Relaxed structures from a DFT study of C on Ga's site at the As core of the 90° Shockley partial in GaAs (F-43m)

They can include metastable forms and reference structures, such as a clean host or a free molecule. Learned potentials proposed many of the starting structures, and made any amorphous part.

The defect in the dipole's cell (As288CGa287, charge +1), relaxed in r2SCAN:
576
Lattice="19.6274 -19.6999 0.0151 21.968 19.6999 -0.0305 0 0 16.0337" pbc="T T T"
Ga 22.724 -15.999 0.01
As 22.623 -13.542 0.008
Ga 18.005 -12.708 0.009
As 10.981 -10.26 0.017
As 17.973 -10.248 0.007
As 24.876 -10.241 0.003
Ga 20.294 -9.432 0.006
As 20.333 -6.973 0.006
As 27.195 -7 0.01
Ga 22.651 -6.151 0.004
Ga 29.493 -6.218 0.041
Ga 8.594 -6.119 0.016
Ga 15.708 -6.14 0.001
As 29.541 -3.762 0.042
As 8.499 -3.663 0.018
As 22.794 -3.691 -0.005
Ga 3.8 -2.869 0.015
Ga 18.199 -2.864 0.003
As 18.54 -0.418 0.004
Ga 1.103 0.415 0.019
As 35.439 2.824 -0.004
As 21.139 2.877 -0.001
As 14.36 3 -0.007
Ga 23.468 3.712 -0.005
Ga 37.755 3.714 -0.018
Ga 16.639 3.757 0.003
As 30.609 6.069 0.013
As 16.706 6.195 0.01
As 23.578 6.166 -0.001
Ga 32.937 6.949 -0.007
Ga 19 6.996 0.001
Ga 25.909 6.976 -0.001
As 12.129 9.404 -0.003
As 19.016 9.443 0.007
As 25.944 9.436 -0.002
Ga 14.405 10.244 0.007
Ga 21.314 10.268 -0.005
Ga 28.272 10.255 0.007
As 14.365 12.707 0.034
As 21.27 12.723 -0.008
As 28.244 12.72 -0.007
Ga 16.665 13.474 -0.019
Ga 23.576 13.543 -0.013
As 23.458 15.998 -0.021
Ga 31.827 -2.992 0.145
As 3.442 -0.418 0.075
Ga 7.907 0.392 0.058
Ga 30.589 3.572 0.054
Ga 13.892 0.616 0.27
As 32.42 -0.633 0.698
Ga 11.646 0.603 1.304
As 34.708 -0.62 1.738
Ga 12.182 -6.051 1.943
As 12.246 -3.569 1.852
Ga 24.337 0.428 1.936
As 10.971 2.927 1.896
Ga 8.7 7.001 1.948
As 16.979 -16.816 2.006
Ga 19.287 -15.985 2.013
As 19.17 -13.533 2.011
As 26.043 -13.513 1.99
Ga 14.475 -12.741 2.014
Ga 21.477 -12.717 2.01
As 14.47 -10.26 2.008
As 21.439 -10.261 2.009
As 28.3 -10.267 1.995
Ga 30.607 -9.52 2.01
Ga 9.819 -9.393 2.025
Ga 16.806 -9.431 2.014
Ga 23.74 -9.437 2.011
As 30.6 -7.093 2.021
As 16.848 -6.962 2.019
As 23.768 -6.984 2.01
As 9.83 -6.901 2.014
Ga 26.07 -6.18 2.011
Ga 19.185 -6.15 2.013
As 5.012 -3.674 2.029
As 19.323 -3.689 2.015
As 26.167 -3.722 2.009
Ga 35.079 -3.037 2.006
Ga 21.663 -2.857 1.998
Ga 28.463 -2.936 2.043
Ga 14.693 -2.809 1.982
As 28.792 -0.483 1.958
As 21.983 -0.408 1.982
Ga 17.505 0.419 2.035
Ga 39.275 0.433 1.969
As 4.236 2.867 1.999
As 17.714 2.879 2.009
As 24.637 2.873 1.985
Ga 34.159 3.577 2.003
Ga 6.491 3.746 1.961
Ga 20.017 3.705 2.007
Ga 27.007 3.664 1.993
Ga 13.213 3.817 1.971
As 27.09 6.132 1.993
As 34.103 6.075 1.991
As 13.268 6.237 2.006
As 20.122 6.161 2.007
Ga 29.442 6.927 2.026
Ga 15.562 7.006 2.005
Ga 22.431 6.992 2.004
As 22.464 9.45 2.004
As 29.466 9.418 2.006
As 15.559 9.452 2.014
Ga 17.856 10.251 2.006
Ga 24.781 10.272 2.001
As 17.808 12.701 2.002
As 24.751 12.732 1.997
Ga 20.097 13.53 1.992
Ga 27.074 13.565 2.001
As 19.952 15.982 1.964
Ga 22.248 16.814 1.971
As 21.953 19.273 1.982
Ga 32.875 -6.294 2.115
Ga 7.338 -2.797 2.065
As 15.217 -0.397 2.062
Ga 4.644 0.418 2.064
As 31.712 2.764 2.124
As 32.827 -3.868 2.191
As 7.026 -0.343 2.202
Ga 31.033 0.398 2.44
As 11.761 -0.363 3.635
Ga 11.195 -2.753 3.913
As 38.072 -0.428 3.907
Ga 27.647 0.41 3.908
Ga 35.699 0.422 3.869
Ga 9.858 3.795 3.925
As 9.844 6.228 3.945
As 20.437 -16.826 4.015
Ga 22.731 -15.999 4.02
As 15.679 -13.54 4.013
As 22.617 -13.548 4.015
Ga 18.003 -12.716 4.014
Ga 24.908 -12.728 4.009
As 10.985 -10.261 4.024
As 17.974 -10.258 4.014
As 24.862 -10.281 4.011
Ga 27.155 -9.487 4.003
Ga 13.31 -9.384 4.004
Ga 20.293 -9.44 4.013
As 27.154 -7.052 4.013
As 20.331 -6.982 4.014
As 13.33 -6.896 3.983
Ga 29.459 -6.345 4.022
Ga 22.643 -6.154 4.012
Ga 15.689 -6.107 4.022
Ga 8.673 -6.005 4.025
As 29.461 -3.93 4.018
As 36.206 -3.764 4.038
As 22.766 -3.698 4.01
As 15.794 -3.64 4.032
As 8.697 -3.497 4.03
Ga 3.76 -2.883 4.017
Ga 25.074 -2.874 4.008
Ga 18.181 -2.846 4.022
As 3.437 -0.426 4.017
As 25.353 -0.422 3.978
Ga 1.123 0.418 3.994
Ga 14.06 0.396 4.05
Ga 20.883 0.423 4.025
As 28.151 2.829 4.021
As 14.286 2.872 3.959
As 21.156 2.875 4.005
As 35.418 2.861 3.99
As 7.574 2.992 3.99
Ga 16.574 3.701 4.004
Ga 23.486 3.704 3.997
Ga 37.758 3.703 3.974
As 16.668 6.165 4.014
As 23.595 6.165 4
Ga 32.944 6.948 4.004
Ga 12.132 7.012 4.007
Ga 18.971 6.973 4.008
Ga 25.927 6.985 3.997
As 12.123 9.441 4.017
As 18.993 9.429 4.01
As 25.968 9.455 3.998
Ga 14.426 10.205 4.042
Ga 21.294 10.258 4.006
Ga 28.303 10.291 4.005
As 21.249 12.715 4.001
As 28.305 12.777 3.996
Ga 16.674 13.487 4.023
Ga 23.556 13.534 3.996
As 23.418 15.987 3.986
Ga 18.825 16.819 3.98
As 18.534 -0.401 4.076
Ga 30.57 3.614 4.118
As 30.6 6.095 4.066
As 14.407 12.636 4.083
Ga 31.666 -3.049 4.246
Ga 8.069 0.601 4.288
As 31.159 -0.644 4.752
Ga 10.31 0.594 5.327
As 28.863 -0.619 5.761
As 34.787 -0.476 5.915
Ga 39.249 0.422 5.923
As 10.941 2.92 5.908
As 16.96 -16.823 6.013
Ga 19.274 -15.996 6.018
As 19.162 -13.54 6.021
As 26.042 -13.509 6.027
Ga 14.514 -12.696 6.017
Ga 21.471 -12.724 6.021
As 21.433 -10.267 6.02
As 28.304 -10.266 6.006
As 14.49 -10.23 6.005
Ga 30.602 -9.491 6.035
Ga 9.819 -9.394 6.028
Ga 16.823 -9.419 6.017
Ga 23.733 -9.446 6.014
As 30.599 -7.06 6.047
As 16.863 -6.96 6.013
As 23.757 -6.994 6.019
As 9.83 -6.903 6.027
Ga 26.059 -6.205 6.016
Ga 12.179 -6.052 6.007
Ga 19.198 -6.147 6.019
As 26.133 -3.757 6.021
As 4.988 -3.704 6.01
As 19.338 -3.692 6.019
As 12.234 -3.565 6.006
Ga 28.423 -3.018 5.989
Ga 21.679 -2.862 6.027
Ga 35.054 -2.941 6.035
Ga 7.299 -2.816 6.011
As 21.997 -0.414 6.024
Ga 24.312 0.44 6.004
As 4.233 2.873 6.012
As 17.694 2.874 6.01
As 24.623 2.884 6.011
Ga 6.498 3.75 6.019
Ga 13.231 3.711 5.973
Ga 20.011 3.693 6.005
Ga 26.977 3.701 5.999
Ga 34.24 3.699 6.031
As 13.254 6.163 5.994
As 20.118 6.153 6.008
As 27.078 6.159 6.012
As 34.159 6.158 6.007
Ga 8.706 6.994 5.966
Ga 15.543 6.979 6.027
Ga 22.43 6.979 6.003
Ga 29.424 6.963 6.048
As 22.461 9.438 6.004
As 29.46 9.442 6.021
Ga 17.853 10.234 6.02
Ga 24.779 10.256 6.002
As 17.815 12.683 6.024
As 24.742 12.715 5.996
Ga 20.097 13.537 6.008
Ga 27.062 13.541 5.993
As 19.955 15.993 6.007
Ga 22.253 16.824 5.998
As 21.968 19.286 5.963
Ga 32.887 -6.283 6.104
Ga 14.649 -2.781 6.057
As 6.748 -0.405 6.095
Ga 4.468 0.409 6.054
Ga 17.333 0.425 6.073
As 31.913 2.83 6.138
As 15.554 9.433 6.056
As 32.846 -3.854 6.222
As 14.941 -0.33 6.199
Ga 32.566 0.458 6.408
As 10.198 -0.391 7.638
Ga 10.814 -2.778 7.912
As 25.522 -0.417 7.945
Ga 27.904 0.423 7.89
Ga 35.941 0.403 7.867
Ga 9.873 3.767 7.927
As 20.432 -16.825 8.025
Ga 22.725 -15.998 8.026
As 15.685 -13.526 8.025
As 22.625 -13.54 8.025
Ga 18.008 -12.705 8.028
Ga 24.907 -12.682 8.018
As 10.983 -10.253 8.036
As 17.977 -10.245 8.026
As 24.879 -10.237 8.02
Ga 13.318 -9.414 8.014
Ga 20.298 -9.429 8.026
Ga 27.181 -9.442 8.008
As 20.338 -6.969 8.029
As 27.199 -6.993 8.022
As 13.359 -6.942 7.991
Ga 29.496 -6.205 8.035
Ga 8.595 -6.119 8.032
Ga 15.709 -6.137 8.019
Ga 22.656 -6.146 8.029
As 8.499 -3.663 8.031
As 15.84 -3.681 8.014
As 22.808 -3.687 8.039
As 29.552 -3.747 8.038
Ga 3.801 -2.869 8.028
Ga 18.2 -2.863 8.022
Ga 25.14 -2.861 8.045
As 18.543 -0.417 8.021
As 38.225 -0.43 7.963
Ga 1.105 0.416 8.035
Ga 20.864 0.427 8.008
As 35.448 2.833 8.014
As 7.63 2.876 8
As 21.14 2.876 8.014
As 28.188 2.856 7.982
As 14.36 2.999 8.008
Ga 23.469 3.711 8.01
Ga 37.762 3.718 8.001
Ga 16.639 3.756 8.017
As 30.608 6.088 8.048
As 9.84 6.204 7.966
As 16.707 6.193 8.022
As 23.579 6.166 8.013
Ga 12.137 6.974 7.996
Ga 19.001 6.996 8.015
Ga 25.909 6.976 8.017
Ga 32.94 6.959 8.013
As 12.129 9.41 8.008
As 19.017 9.443 8.02
As 25.944 9.437 8.013
Ga 21.315 10.268 8.01
Ga 28.272 10.258 8.024
As 21.271 12.723 8.006
As 28.244 12.722 8.008
Ga 16.664 13.484 8.026
Ga 23.577 13.543 8.003
As 23.46 15.998 7.992
Ga 18.788 16.805 8.025
As 36.135 -3.776 8.07
As 3.444 -0.417 8.093
Ga 7.907 0.393 8.075
Ga 30.593 3.597 8.104
Ga 14.407 10.242 8.07
As 14.367 12.707 8.134
Ga 31.835 -2.998 8.314
Ga 13.893 0.615 8.286
As 32.46 -0.623 8.677
Ga 11.646 0.601 9.321
As 34.721 -0.583 9.752
As 12.243 -3.57 9.869
As 10.971 2.926 9.913
As 16.987 -16.809 10.024
Ga 19.294 -15.979 10.03
As 19.176 -13.528 10.029
As 26.046 -13.506 10.007
Ga 14.475 -12.743 10.03
Ga 21.483 -12.71 10.028
As 14.469 -10.261 10.025
As 21.449 -10.254 10.028
As 28.305 -10.256 10.01
Ga 30.614 -9.526 10.024
Ga 9.818 -9.392 10.045
Ga 16.806 -9.43 10.032
Ga 23.752 -9.427 10.029
As 30.597 -7.089 10.024
As 16.847 -6.962 10.037
As 23.788 -6.973 10.031
As 9.829 -6.9 10.032
Ga 26.093 -6.166 10.028
Ga 12.18 -6.052 9.96
Ga 19.185 -6.147 10.032
As 5.017 -3.673 10.041
As 19.32 -3.686 10.037
Ga 21.659 -2.853 10.025
Ga 14.689 -2.809 9.997
As 28.808 -0.466 9.96
As 21.989 -0.405 10.009
Ga 24.347 0.43 9.96
Ga 39.279 0.44 9.982
As 4.239 2.871 10.015
As 17.715 2.876 10.022
As 24.634 2.877 10.005
Ga 34.157 3.572 10.02
Ga 20.017 3.704 10.022
Ga 27.002 3.668 10.011
Ga 6.494 3.75 9.978
Ga 13.213 3.814 9.988
As 27.087 6.136 10.015
As 34.101 6.071 10.008
As 13.269 6.235 10.021
As 20.125 6.159 10.021
Ga 8.703 7.007 9.967
Ga 15.57 6.985 10.027
Ga 22.432 6.991 10.019
As 15.577 9.426 10.044
As 22.467 9.448 10.017
As 29.463 9.426 10.028
Ga 17.868 10.242 10.027
Ga 24.784 10.272 10.017
As 17.825 12.69 10.024
As 24.755 12.732 10.011
Ga 20.111 13.525 10.015
Ga 27.076 13.566 10.016
As 19.99 15.979 9.999
Ga 22.275 16.818 9.994
As 21.958 19.276 10
As 26.253 -3.713 10.063
Ga 35.011 -2.988 10.125
Ga 28.575 -2.918 10.082
Ga 7.341 -2.796 10.079
As 15.216 -0.398 10.079
Ga 4.646 0.421 10.081
Ga 17.504 0.417 10.05
Ga 29.436 6.938 10.052
Ga 32.839 -6.247 10.208
As 7.028 -0.342 10.219
As 31.716 2.721 10.162
Ga 31.073 0.317 10.414
As 32.669 -3.745 10.542
As 11.76 -0.364 11.652
Ga 11.193 -2.754 11.93
As 38.08 -0.422 11.92
Ga 27.696 0.388 11.942
Ga 35.712 0.443 11.881
Ga 9.858 3.794 11.942
As 20.445 -16.818 12.033
Ga 22.739 -15.988 12.038
As 15.68 -13.537 12.029
As 22.63 -13.534 12.032
Ga 18.006 -12.712 12.031
Ga 24.923 -12.708 12.026
As 10.982 -10.269 12.042
As 17.977 -10.255 12.03
As 24.89 -10.252 12.028
Ga 13.305 -9.39 12.022
Ga 20.297 -9.436 12.03
Ga 27.19 -9.444 12.021
As 20.337 -6.978 12.03
As 27.211 -6.988 12.032
As 13.326 -6.901 12
Ga 29.543 -6.311 12.048
Ga 15.685 -6.109 12.039
Ga 22.65 -6.149 12.029
Ga 8.673 -6.004 12.043
As 22.781 -3.694 12.025
As 15.786 -3.642 12.048
As 8.697 -3.497 12.047
Ga 3.776 -2.88 12.035
Ga 25.094 -2.87 12.023
Ga 18.17 -2.845 12.037
As 3.441 -0.424 12.034
As 25.382 -0.42 12.001
Ga 1.127 0.425 12.01
Ga 20.878 0.426 12.041
As 28.138 2.82 12.039
As 14.286 2.869 11.976
As 21.153 2.877 12.022
As 35.426 2.871 12.005
As 7.574 2.993 12.007
Ga 16.578 3.688 12.021
Ga 23.482 3.708 12.013
Ga 37.768 3.71 11.992
As 16.677 6.146 12.031
As 9.845 6.228 11.961
As 23.593 6.168 12.017
Ga 32.939 6.936 12.022
Ga 12.135 7.006 12.023
Ga 18.977 6.964 12.024
Ga 25.924 6.987 12.017
As 12.126 9.436 12.032
As 19.006 9.417 12.026
As 25.967 9.457 12.016
Ga 21.304 10.252 12.023
Ga 28.3 10.296 12.025
As 21.265 12.708 12.018
As 28.304 12.781 12.015
Ga 16.689 13.477 12.037
Ga 23.568 13.533 12.013
As 23.442 15.987 12.004
Ga 18.851 16.828 11.995
As 29.75 -3.842 12.085
As 36.236 -3.772 12.055
As 18.529 -0.4 12.094
Ga 14.058 0.394 12.066
Ga 30.548 3.595 12.123
As 30.597 6.082 12.081
Ga 14.432 10.183 12.055
As 14.422 12.621 12.1
C 31.618 -3.066 12.295
Ga 8.07 0.602 12.305
As 31.285 -0.955 12.672
Ga 10.31 0.593 13.344
As 28.978 -0.646 13.762
As 32.684 -3.764 13.928
As 34.828 -0.467 13.933
Ga 39.249 0.426 13.942
As 10.941 2.919 13.924
As 16.963 -16.82 14.031
Ga 19.278 -15.993 14.036
As 19.165 -13.538 14.038
As 26.043 -13.507 14.044
Ga 14.499 -12.718 14.034
Ga 21.475 -12.72 14.037
As 21.439 -10.264 14.035
As 28.304 -10.265 14.025
As 14.481 -10.246 14.021
Ga 9.818 -9.397 14.044
Ga 16.815 -9.428 14.032
Ga 23.741 -9.441 14.029
As 16.858 -6.966 14.028
As 23.769 -6.99 14.031
As 9.828 -6.906 14.044
Ga 19.192 -6.15 14.032
Ga 26.073 -6.202 14.035
Ga 12.176 -6.054 14.024
As 26.185 -3.758 14.01
As 4.992 -3.703 14.032
As 19.328 -3.693 14.028
As 12.231 -3.567 14.023
Ga 28.488 -3.02 14.015
Ga 21.665 -2.861 14.029
Ga 34.993 -2.922 13.96
Ga 7.301 -2.816 14.031
As 21.997 -0.413 14.036
Ga 24.314 0.443 14.012
As 4.234 2.875 14.03
As 17.694 2.871 14.031
As 24.616 2.886 14.026
Ga 34.207 3.645 14.041
Ga 13.231 3.708 13.989
Ga 20.01 3.692 14.023
Ga 26.97 3.697 14.016
Ga 6.499 3.75 14.036
As 34.139 6.118 14.024
As 13.255 6.16 14.011
As 20.119 6.152 14.028
As 27.076 6.156 14.029
Ga 8.706 6.993 13.982
Ga 15.548 6.962 14.038
Ga 22.43 6.979 14.022
As 22.464 9.437 14.025
As 29.458 9.439 14.036
Ga 17.864 10.222 14.03
Ga 24.78 10.257 14.021
As 17.831 12.669 14.031
As 24.745 12.715 14.016
Ga 20.11 13.531 14.019
Ga 27.064 13.543 14.013
As 19.986 15.99 14.007
Ga 22.275 16.828 14.008
As 21.97 19.288 13.978
Ga 30.606 -9.514 14.057
As 30.593 -7.083 14.082
Ga 32.848 -6.251 14.052
Ga 14.645 -2.782 14.075
As 6.748 -0.405 14.111
Ga 4.469 0.411 14.071
Ga 17.329 0.424 14.091
As 31.876 2.716 14.112
Ga 29.423 6.96 14.06
As 15.567 9.41 14.06
As 14.937 -0.331 14.217
Ga 32.575 0.329 14.415
As 10.198 -0.391 15.655
Ga 10.814 -2.778 15.931
As 25.518 -0.425 15.948
Ga 27.908 0.4 15.926
Ga 35.937 0.397 15.919
Ga 9.873 3.766 15.943
As 20.431 -16.826 16.043
As 15.68 -13.531 16.041
Ga 24.905 -12.685 16.036
Ga 13.315 -9.419 16.029
Ga 27.178 -9.448 16.031
As 13.358 -6.945 16.007
As 36.129 -3.788 15.976
As 15.839 -3.683 16.03
Ga 25.121 -2.868 16.017
As 38.223 -0.432 15.98
Ga 20.86 0.428 16.019
As 28.183 2.838 15.988
As 7.629 2.875 16.017
As 9.839 6.202 15.981
Ga 12.138 6.97 16.014
Ga 18.781 16.802 15.986
